Relaxed surfaces of TeSn (P63mc)

Miller indices refer to the conventional cell with roughly a = 4.4 Å, c = 15.3 Å. A slab's termination, or an adsorbate's site, needn't be the most stable one. Unless it was free, the lattice is the bulk crystal's, which may come from another functional.

A (10-11) slab (12 Sn and 12 Te atoms), relaxed in r2SCAN+rVV10 with the first 9 atoms held:
24
Lattice="4.3986 0 0 2.1993 16.1082 0 0 0 26.6865" pbc="T T F"
Sn 2.199 0.131 11.527
Sn 4.399 8.035 12.144
Te 2.199 14.31 12.365
Sn 2.199 4.013 12.472
Sn 4.399 11.917 13.089
Te 2.199 9.985 13.926
Te 4.399 5.806 14.215
Te 2.199 1.781 14.542
Sn 2.199 15.338 15.228
Te 2.199 3.564 7.248
Sn 4.399 1.32 8.032
Sn 4.399 4.936 8.72
Te 4.399 15.329 8.788
Sn 2.199 12.88 9.631
Te 4.399 10.937 10.317
Te 2.199 6.71 10.669
Te 4.399 2.689 10.769
Sn 2.199 7.313 15.829
Sn 4.399 3.335 15.92
Te 4.399 13.496 16.093
Sn 2.199 11.146 16.621
Te 4.399 9.037 17.428
Te 2.199 5.203 18.027
Sn 4.399 6.741 19.294

A (10-10) slab (12 Sn and 12 Te atoms), relaxed in r2SCAN+rVV10:
24
Lattice="4.3986 0 0 0 15.6513 0 0 0 25.7078" pbc="T T F"
Te 0 0.073 6.981
Sn 2.199 14.076 8.042
Te 2.199 3.682 8.349
Sn 2.199 9.903 8.871
Sn 0 1.654 9.494
Sn 0 5.363 9.505
Te 0 11.502 9.979
Te 2.199 15.329 10.766
Te 2.199 7.907 11.046
Te 0 3.976 12.109
Sn 0 13.594 12.307
Sn 0 9.525 12.463
Sn 2.199 1.7 13.245
Sn 2.199 5.768 13.401
Te 2.199 11.802 13.599
Te 0 0.081 14.661
Te 0 7.503 14.942
Te 2.199 3.677 15.729
Sn 2.199 9.479 16.214
Sn 2.199 13.188 16.203
Sn 0 2.078 16.836
Te 0 11.508 17.359
Sn 0 6.251 17.666
Te 2.199 7.899 18.727

A (10-11) slab (24 Sn and 24 Te atoms), relaxed in r2SCAN+rVV10 with the first 18 atoms held:
48
Lattice="8.7971 0 0 2.1993 16.1082 0 0 0 25.3837" pbc="T T F"
Te 2.199 6.707 10.841
Te 6.598 6.707 10.841
Te 4.399 2.682 11.168
Te 8.797 2.682 11.168
Sn 2.199 0.131 11.854
Sn 6.598 0.131 11.854
Sn 4.399 8.035 12.471
Sn 8.797 8.035 12.471
Te 2.199 14.31 12.692
Te 6.598 14.31 12.692
Sn 2.199 4.013 12.799
Sn 6.598 4.013 12.799
Sn 4.399 11.917 13.416
Sn 8.797 11.917 13.416
Te 2.199 9.985 14.253
Te 6.598 9.985 14.253
Te 4.399 5.806 14.542
Te 8.797 5.806 14.542
Te 8.794 7.551 7.132
Te 6.602 3.436 7.485
Te 2.166 3.573 7.508
Sn 4.582 1.357 8.396
Sn 8.817 1.582 8.403
Sn 2.038 8.889 8.784
Sn 6.764 8.871 8.768
Sn 8.836 5.17 8.917
Te 4.421 14.983 8.855
Sn 4.358 4.853 9.059
Te 8.782 15.295 9.114
Sn 6.515 13.208 9.844
Sn 2.442 13.045 9.892
Te 8.798 10.407 10.288
Te 4.402 10.903 10.641
Te 2.236 1.565 14.559
Te 6.594 1.964 15.009
Sn 6.485 15.307 15.544
Sn 2.278 15.223 15.563
Te 8.789 13.265 16.08
Sn 2.204 7.57 16.225
Sn 6.58 7.156 16.347
Te 4.412 13.425 16.378
Sn 4.549 3.487 16.467
Sn 8.649 3.512 16.476
Sn 6.612 10.866 17.075
Sn 2.165 10.977 17.13
Te 4.366 8.989 17.844
Te 8.835 9.015 17.88
Te 6.596 4.834 18.148

A (10-12) slab (12 Sn and 12 Te atoms), relaxed in r2SCAN+rVV10 with the first 8 atoms held:
24
Lattice="4.3986 0 0 0 17.4071 0 0 0 24.0206" pbc="T T F"
Sn 0 6.324 10.565
Te 2.199 17.11 11.579
Sn 0 14.471 11.707
Te 0 3.705 12.115
Te 2.199 12.409 12.115
Sn 0 9.916 12.314
Te 2.199 7.851 12.721
Sn 0 0.657 13.456
Sn 2.199 8.117 7.542
Te 0 1.34 8.21
Sn 2.199 16.742 8.597
Te 2.199 5.434 8.707
Te 0 14.045 8.683
Te 0 9.316 9.118
Sn 2.199 12.093 9.076
Sn 2.199 2.508 10.191
Sn 2.199 4.536 14.17
Te 0 15.34 14.869
Sn 2.199 12.51 15.129
Te 0 10.565 15.34
Te 2.199 1.749 15.458
Sn 2.199 7.925 15.688
Te 0 5.942 16.012
Sn 2.199 16.479 16.513

A (10-13) slab (32 Sn and 32 Te atoms), relaxed in r2SCAN+rVV10 with the first 20 atoms held:
64
Lattice="8.7971 0 0 2.1993 19.3794 0 0 0 26.5859" pbc="T T F"
Te 4.399 1.831 11.279
Te 8.797 1.831 11.279
Sn 2.199 17.973 12.06
Sn 6.598 17.973 12.06
Te 2.199 5.804 12.608
Te 6.598 5.804 12.608
Sn 4.399 7.909 12.573
Sn 8.797 7.909 12.573
Te 2.199 10.397 12.818
Te 6.598 10.397 12.818
Sn 4.399 12.499 12.78
Sn 8.797 12.499 12.78
Te 2.199 15.119 13.121
Te 6.598 15.119 13.121
Sn 2.199 2.435 13.293
Sn 6.598 2.435 13.293
Te 4.399 18.964 14.356
Te 8.797 18.964 14.356
Sn 4.399 15.727 15.136
Sn 8.797 15.727 15.136
Sn 2.184 7.216 7.723
Te 2.207 4.379 8.202
Te 6.597 4.229 8.252
Sn 6.608 1.542 9.156
Sn 2.187 0.981 9.36
Te 8.791 8.011 9.54
Te 4.41 8.06 9.538
Te 4.394 12.632 9.826
Te 8.786 12.744 9.799
Sn 2.256 10.292 9.876
Sn 6.517 10.517 9.858
Te 8.795 17.185 9.994
Te 4.393 17.503 9.97
Sn 6.694 14.921 10.096
Sn 2.039 14.979 10.103
Sn 4.415 4.891 10.214
Sn 8.786 4.939 10.199
Te 4.415 3.328 15.609
Te 8.799 3.391 15.581
Sn 2.198 5.584 15.815
Sn 6.615 5.597 15.903
Te 4.405 8.021 15.935
Te 8.805 8.011 15.941
Sn 2.211 10.102 16.202
Sn 6.597 10.175 16.208
Te 8.795 12.791 16.268
Te 4.428 12.845 16.357
Sn 8.793 0.077 16.52
Sn 4.393 0.196 16.517
Te 2.215 16.537 17.28
Te 6.563 16.499 17.321
Sn 6.657 13.559 18.199
Sn 2.161 13.182 18.32
Te 6.577 0.702 18.635
Te 2.214 1.09 18.62
Sn 8.986 3.267 18.624
Sn 4.218 3.303 18.669
Te 2.191 5.477 18.859
Te 6.605 5.743 18.885
Sn 4.528 7.957 18.926
Sn 8.679 7.984 18.936
Te 6.597 10.165 19.104
Te 2.199 10.308 19.064
Sn 8.815 17.231 19.116

A (11-24) slab (24 Sn and 24 Te atoms), relaxed in r2SCAN+rVV10 with the first 20 atoms held:
48
Lattice="7.6186 0 0 0 17.9542 0 0 0 25.8238" pbc="T T F"
Sn 5.079 2.792 11.015
Sn 6.349 7.209 10.974
Sn 2.54 11.769 11.015
Sn 1.27 16.186 10.974
Te 6.349 0.251 12.109
Te 0 4.67 12.071
Te 1.27 9.228 12.109
Te 0 13.647 12.071
Sn 1.27 1.715 12.932
Sn 2.54 6.131 12.892
Sn 6.349 10.692 12.932
Sn 5.079 15.108 12.892
Te 3.809 3.593 13.988
Te 5.079 8.15 14.027
Te 3.809 12.57 13.988
Te 2.54 17.127 14.027
Sn 5.079 0.637 14.849
Sn 6.349 5.053 14.809
Sn 2.54 9.614 14.849
Sn 1.27 14.03 14.809
Sn 1.031 0.705 7.577
Sn 6.587 9.682 7.577
Te 6.398 2.398 8.307
Te 7.602 6.998 8.27
Te 1.221 11.375 8.307
Te 0.017 15.975 8.27
Sn 2.382 8.365 9.331
Sn 5.237 17.342 9.331
Sn 1.155 4.037 9.359
Sn 6.464 13.014 9.359
Te 2.491 1.364 10.082
Te 3.844 5.759 10.089
Te 5.127 10.341 10.082
Te 3.774 14.737 10.089
Te 7.617 2.504 15.728
Te 1.33 6.949 15.715
Te 0.002 11.481 15.728
Te 6.289 15.926 15.715
Sn 2.541 3.734 16.65
Sn 5.077 12.711 16.65
Sn 6.213 8.543 16.771
Sn 1.405 17.52 16.771
Te 5.236 5.864 17.622
Te 2.382 14.841 17.622
Te 3.859 1.149 17.699
Te 3.759 10.126 17.699
Sn 2.826 7.323 18.213
Sn 4.793 16.3 18.213

A (11-22) slab (40 Sn and 40 Te atoms), relaxed in r2SCAN+rVV10 with the first 28 atoms held:
80
Lattice="15.2371 0 0 0 16.2577 0 0 0 24.8663" pbc="T T F"
Te 6.349 2.062 10.92
Te 13.967 2.062 10.92
Te 5.079 10.191 10.92
Te 12.698 10.191 10.92
Sn 1.27 3.679 11.375
Sn 8.888 3.679 11.375
Sn 2.54 11.807 11.375
Sn 10.158 11.807 11.375
Te 3.809 5.752 11.957
Te 11.428 5.752 11.957
Te 0 13.881 11.957
Te 7.619 13.881 11.957
Sn 6.349 7.366 12.411
Sn 13.967 7.366 12.411
Sn 5.079 15.495 12.411
Sn 12.698 15.495 12.411
Te 2.54 1.467 13.037
Te 10.158 1.467 13.037
Te 1.27 9.596 13.037
Te 8.888 9.596 13.037
Sn 5.079 3.084 13.492
Sn 12.698 3.084 13.492
Sn 6.349 11.212 13.492
Sn 13.967 11.212 13.492
Te 0 5.157 14.075
Te 7.619 5.157 14.075
Te 3.809 13.286 14.075
Te 11.428 13.286 14.075
Sn 2.4 13.386 7.419
Sn 10.018 13.386 7.419
Te 0.07 15.073 7.701
Te 7.688 15.073 7.701
Te 3.748 7.051 7.805
Te 11.366 7.051 7.805
Sn 6.114 8.669 8.449
Sn 13.732 8.669 8.449
Sn 4.886 0.979 8.536
Sn 12.504 0.979 8.536
Te 2.48 2.652 8.834
Te 10.098 2.652 8.834
Te 1.344 10.994 8.82
Te 8.963 10.994 8.82
Sn 4.803 4.728 9.328
Sn 12.422 4.728 9.328
Sn 6.522 12.75 9.385
Sn 14.14 12.75 9.385
Te 7.573 6.428 9.712
Te 15.192 6.428 9.712
Te 3.822 14.684 9.727
Te 11.44 14.684 9.727
Sn 1.153 0.012 10.185
Sn 8.771 0.012 10.185
Sn 2.492 7.992 10.248
Sn 10.11 7.992 10.248
Sn 2.521 6.812 14.81
Sn 10.14 6.812 14.81
Sn 1.337 14.873 14.753
Sn 8.956 14.873 14.753
Te 5.081 8.813 15.034
Te 12.699 8.813 15.034
Te 6.257 0.558 15.076
Te 13.875 0.558 15.076
Sn 1.418 2.503 15.622
Sn 9.036 2.503 15.622
Sn 2.333 10.508 15.647
Sn 9.951 10.508 15.647
Te 0.028 12.625 16.123
Te 7.647 12.625 16.123
Te 3.808 4.264 16.163
Te 11.426 4.264 16.163
Sn 5.189 14.306 16.445
Sn 12.807 14.306 16.445
Sn 6.493 6.665 16.46
Sn 14.111 6.665 16.46
Te 1.315 8.178 17.12
Te 8.933 8.178 17.12
Te 2.427 0.175 17.204
Te 10.046 0.175 17.204
Sn 4.826 1.756 17.392
Sn 12.445 1.756 17.392

A (11-23) slab (24 Sn and 24 Te atoms), relaxed in r2SCAN+rVV10 with the first 18 atoms held:
48
Lattice="7.6186 0 0 3.8093 16.9852 0 0 0 26.0785" pbc="T T F"
Sn 10.158 12.441 10.832
Te 2.54 1.974 11.193
Sn 6.349 7.905 11.307
Te 7.619 14.426 11.669
Sn 5.079 3.521 11.845
Te 8.888 10.039 12.206
Sn 5.079 15.97 12.32
Te 7.619 5.506 12.682
Sn 6.349 11.586 12.859
Te 6.349 1.119 13.22
Sn 2.54 7.05 13.333
Te 3.809 13.572 13.696
Sn 1.27 2.667 13.872
Te 5.079 9.185 14.233
Sn 8.888 15.116 14.346
Te 3.809 4.652 14.709
Sn 2.54 10.732 14.885
Te 2.54 0.265 15.246
Te 2.468 3.592 7.25
Te 7.795 16.242 7.692
Sn 6.541 10.143 7.812
Sn 4.838 5.056 7.961
Te 8.948 11.749 8.198
Sn 1.683 0.907 8.428
Te 7.561 7.473 8.636
Sn 6.613 13.852 8.882
Te 6.298 2.849 9.196
Sn 2.369 8.978 9.502
Te 3.848 15.215 9.726
Sn 1.231 4.415 9.785
Te 5.062 10.762 10.29
Sn 9.054 16.888 10.314
Te 3.823 6.336 10.578
Sn 6.343 6.121 15.402
Te 7.598 12.701 15.601
Sn 5.125 1.798 16.117
Te 8.86 8.273 16.117
Sn 4.983 14.433 16.278
Te 7.641 3.642 16.73
Sn 6.313 9.795 16.864
Te 10.031 15.979 17.14
Sn 2.663 5.169 17.425
Te 3.71 11.8 17.692
Sn 1.496 1.283 17.856
Sn 8.889 13.438 18.14
Te 4.989 7.492 18.155
Sn 2.644 9.103 18.587
Te 3.828 2.812 18.678

A (11-28) slab (32 Sn and 32 Te atoms), relaxed in r2SCAN+rVV10 with the first 32 atoms held:
64
Lattice="7.6186 0 0 0 23.5483 0 0 0 24.7813" pbc="T T F"
Sn 2.54 3.031 10.064
Sn 2.54 8.973 10.125
Sn 5.079 14.805 10.064
Sn 5.079 20.748 10.125
Te 3.809 0.274 10.273
Te 1.27 6.214 10.333
Te 3.809 12.048 10.273
Te 6.349 17.988 10.333
Sn 6.349 1.388 11.525
Sn 1.27 13.162 11.525
Sn 6.349 7.33 11.587
Sn 1.27 19.104 11.587
Te 0 10.405 11.735
Te 0 22.179 11.735
Te 5.079 4.571 11.794
Te 2.54 16.345 11.794
Sn 2.54 5.687 13.049
Sn 5.079 11.519 12.987
Sn 5.079 17.461 13.049
Sn 2.54 23.293 12.987
Te 3.809 8.762 13.197
Te 3.809 20.536 13.197
Te 1.27 2.928 13.256
Te 6.349 14.702 13.256
Sn 1.27 9.876 14.449
Sn 6.349 21.65 14.449
Sn 6.349 4.044 14.511
Sn 1.27 15.818 14.511
Te 5.079 1.284 14.718
Te 0 7.119 14.658
Te 2.54 13.059 14.718
Te 0 18.893 14.658
Te 3.718 3.627 7.438
Te 3.901 15.401 7.438
Te 1.28 9.565 7.494
Te 6.339 21.339 7.494
Sn 5.122 0.481 7.597
Sn 2.53 6.36 7.6
Sn 2.496 12.255 7.597
Sn 5.089 18.134 7.6
Te 7.548 1.845 8.67
Te 4.936 7.687 8.713
Te 0.071 13.619 8.67
Te 2.682 19.461 8.713
Sn 6.02 4.751 8.897
Sn 6.589 10.758 8.916
Sn 1.599 16.525 8.897
Sn 1.029 22.532 8.916
Te 6.359 11.36 15.846
Te 1.26 23.134 15.846
Sn 2.289 2.506 16.043
Te 3.734 5.454 15.976
Sn 4.807 8.304 15.989
Sn 5.33 14.28 16.043
Te 3.885 17.228 15.976
Sn 2.812 20.079 15.989
Sn 6.554 0.795 17.199
Sn 1.354 6.624 17.209
Te 2.38 9.509 17.201
Sn 1.065 12.569 17.199
Sn 6.265 18.398 17.209
Te 5.238 21.283 17.201
Te 7.461 3.675 17.286
Te 0.157 15.449 17.286

A (20-21) slab (24 Sn and 24 Te atoms), relaxed in r2SCAN+rVV10 with the first 23 atoms held:
48
Lattice="4.3986 0 0 2.1993 31.5336 0 0 0 28.1803" pbc="T T F"
Sn 4.399 8.822 11.587
Sn 2.199 0.9 11.902
Te 2.199 22.849 12.015
Sn 4.399 12.789 12.07
Sn 2.199 4.867 12.385
Te 4.399 18.89 12.812
Te 2.199 30.617 12.96
Te 2.199 10.968 13.127
Sn 4.399 24.359 13.478
Sn 2.199 16.437 13.793
Te 4.399 6.852 13.905
Sn 4.399 28.325 13.96
Sn 2.199 20.404 14.275
Te 2.199 2.893 14.703
Te 4.399 14.62 14.851
Te 2.199 26.505 15.018
Sn 2.199 8.362 15.368
Sn 4.399 0.44 15.683
Te 4.399 22.389 15.796
Sn 2.199 12.328 15.851
Sn 4.399 4.407 16.166
Te 2.199 18.43 16.593
Te 4.399 30.157 16.741
Te 2.199 3.774 7.244
Sn 4.399 1.641 8.297
Sn 4.399 5.313 8.532
Te 2.199 19.232 9.219
Te 4.399 31.189 9.29
Sn 4.399 17.215 10.236
Te 2.199 7.288 10.31
Sn 2.199 28.861 10.41
Sn 4.399 20.866 10.516
Te 4.399 3.352 10.838
Te 2.199 15.1 11.225
Te 4.399 27.017 11.313
Te 4.399 10.442 17.009
Sn 2.199 24.077 17.244
Te 2.199 6.42 17.559
Sn 4.399 15.735 17.647
Sn 2.199 27.976 17.573
Sn 4.399 20.102 17.763
Te 2.199 14.013 18.556
Te 4.399 25.95 18.612
Sn 4.399 8.122 19.017
Sn 4.399 11.682 19.749
Te 2.199 22.228 19.657
Te 2.199 9.85 20.595
Sn 4.399 23.9 20.744

A (21-30) slab (32 Sn and 32 Te atoms), relaxed in r2SCAN+rVV10 with the first 26 atoms held:
64
Lattice="11.6375 0 0 0 15.6513 0 0 0 26.2781" pbc="T T F"
Te 10.806 0.004 10.979
Te 10.806 7.83 10.979
Te 1.663 3.996 11.459
Sn 1.663 9.505 11.459
Sn 1.663 13.501 11.459
Sn 4.156 1.68 11.939
Sn 4.156 5.675 11.939
Te 4.156 11.822 11.939
Te 6.65 0.004 12.419
Te 6.65 7.83 12.419
Te 9.144 3.996 12.899
Sn 9.144 9.505 12.899
Sn 9.144 13.501 12.899
Sn 0 1.68 13.379
Sn 0 5.675 13.379
Te 0 11.822 13.379
Te 2.494 0.004 13.859
Te 2.494 7.83 13.859
Te 4.988 3.996 14.339
Sn 4.988 9.505 14.339
Sn 4.988 13.501 14.339
Sn 7.481 1.68 14.819
Sn 7.481 5.675 14.819
Te 7.481 11.822 14.819
Te 9.975 0.004 15.299
Te 9.975 7.83 15.299
Te 2.378 4.003 7.211
Sn 5.125 1.81 7.79
Sn 4.719 5.732 7.766
Te 7.498 0.105 8.157
Te 7.532 7.837 8.174
Te 9.998 3.903 8.578
Sn 9.807 9.587 8.78
Sn 10.274 13.44 8.901
Sn 0.783 5.655 9.011
Sn 0.908 2.17 9.113
Te 0.939 11.731 9.219
Te 3.32 7.746 9.443
Te 3.384 0.111 9.455
Te 5.797 3.962 9.875
Sn 5.784 9.365 9.987
Sn 5.864 14 10.012
Sn 8.373 5.76 10.3
Sn 8.437 1.788 10.365
Te 8.387 11.742 10.423
Te 0.757 3.917 15.855
Sn 0.707 9.613 15.913
Sn 0.771 13.586 15.978
Sn 3.36 1.539 16.292
Sn 3.28 6.175 16.266
Te 3.347 11.788 16.403
Te 5.76 7.937 16.823
Te 5.824 15.572 16.835
Te 8.205 3.906 17.059
Sn 8.236 9.996 17.165
Sn 8.36 13.481 17.267
Sn 10.508 5.615 17.378
Sn 10.975 1.762 17.498
Te 10.783 11.729 17.7
Te 1.611 0.011 18.104
Te 1.646 7.93 18.121
Sn 4.019 9.635 18.488
Sn 4.424 13.558 18.512
Te 6.765 11.829 19.067

A (20-23) slab (24 Sn and 24 Te atoms), relaxed in r2SCAN+rVV10 with the first 19 atoms held:
48
Lattice="4.3986 0 0 2.1993 33.3234 0 0 0 26.9041" pbc="T T F"
Sn 4.399 32.724 11.117
Te 2.199 30.714 11.735
Sn 4.399 28.255 12.189
Sn 2.199 3.154 12.487
Te 2.199 18.021 12.507
Sn 4.399 7.187 12.608
Te 4.399 22.057 12.629
Te 2.199 26.243 12.806
Sn 4.399 15.409 12.906
Te 2.199 13.4 13.524
Sn 4.399 10.941 13.978
Te 2.199 0.706 14.297
Sn 4.399 19.163 14.276
Te 4.399 4.742 14.418
Sn 2.199 23.196 14.397
Te 2.199 8.928 14.595
Sn 2.199 31.418 14.695
Te 4.399 29.408 15.313
Sn 2.199 26.949 15.767
Te 2.199 3.315 7.25
Sn 4.399 0.982 7.778
Te 4.399 32.162 8.293
Sn 2.199 29.595 8.845
Sn 4.399 4.517 8.851
Te 2.199 23.297 8.876
Te 4.399 19.329 8.999
Te 4.399 27.618 9.291
Sn 2.199 17.131 9.586
Te 4.399 14.85 10.131
Sn 2.199 20.781 10.486
Sn 4.399 24.393 10.506
Te 4.399 2.063 10.65
Sn 2.199 12.294 10.666
Te 2.199 6.025 11.006
Te 4.399 10.267 11.132
Sn 4.399 2.081 15.841
Sn 2.199 6.018 16.16
Te 2.199 20.838 16.384
Te 4.399 24.757 16.356
Sn 2.199 13.923 16.464
Te 4.399 16.983 16.52
Te 4.399 12.107 17.185
Sn 2.199 9.658 17.422
Sn 4.399 22.29 17.891
Te 4.399 7.563 17.998
Sn 2.199 18.246 18.002
Te 2.199 3.69 18.133
Sn 4.399 5.055 19.578

A (11-21) slab (20 Sn and 20 Te atoms), relaxed in r2SCAN+rVV10 with the first 16 atoms held:
40
Lattice="7.6186 0 0 3.8093 15.8051 0 0 0 24.8471" pbc="T T F"
Te 8.888 11.401 10.407
Sn 6.349 13.064 10.64
Te 3.809 15.197 10.94
Sn 5.079 1.051 11.173
Te 2.54 3.345 11.496
Sn 5.079 5.008 11.729
Te 7.619 7.141 12.029
Sn 2.54 8.801 12.262
Te 5.079 11.095 12.585
Sn 10.158 12.758 12.818
Te 7.619 14.891 13.118
Sn 1.27 0.745 13.351
Te 6.349 3.039 13.674
Sn 1.27 4.702 13.907
Te 3.809 6.835 14.207
Sn 6.349 8.495 14.44
Te 2.37 4.036 7.217
Sn 4.754 5.572 7.533
Te 7.562 7.893 7.694
Sn 9.919 9.551 8.113
Te 5.164 11.701 8.338
Sn 10.426 13.406 8.75
Te 7.667 15.618 8.876
Sn 1.696 1.755 9.059
Te 6.198 3.771 9.295
Sn 8.634 5.597 9.366
Te 3.74 7.514 9.777
Sn 6.251 9.258 9.962
Te 8.968 10.676 14.924
Sn 6.27 12.51 15.124
Te 3.754 14.399 15.276
Sn 4.802 0.466 15.574
Te 2.337 2.319 15.825
Sn 5.355 4.715 15.904
Te 7.611 6.469 16.266
Sn 2.737 8.493 16.459
Te 5.047 10.395 16.944
Sn 10.35 12.205 17.068
Sn 1.281 0.153 17.503
Te 7.455 14.325 17.456

A (0001) slab (12 Sn and 12 Te atoms), relaxed in r2SCAN+rVV10 with the first 9 atoms held:
24
Lattice="7.6186 0 0 3.8093 6.5979 0 0 0 29.9313" pbc="T T F"
Te 0 0 13.29
Te 3.809 2.199 13.29
Te 7.619 4.399 13.29
Sn 5.079 0 14.966
Sn 1.27 2.199 14.966
Sn 5.079 4.399 14.966
Te 2.54 0 17.282
Te 6.349 2.199 17.282
Te 2.54 4.399 17.282
Sn 2.54 4.399 7.859
Te 1.303 2.258 9.467
Te 5.012 4.399 9.467
Te 8.922 6.54 9.467
Sn 2.54 0 11.133
Sn 6.349 2.199 11.133
Sn 2.54 4.399 11.321
Sn 5.066 0.023 18.988
Sn 1.257 2.177 18.988
Sn 5.105 4.399 18.988
Te 0.009 0.015 21.067
Te 3.818 2.184 21.067
Te 7.601 4.399 21.067
Sn 2.54 0 22.558
Sn 6.349 2.199 22.558
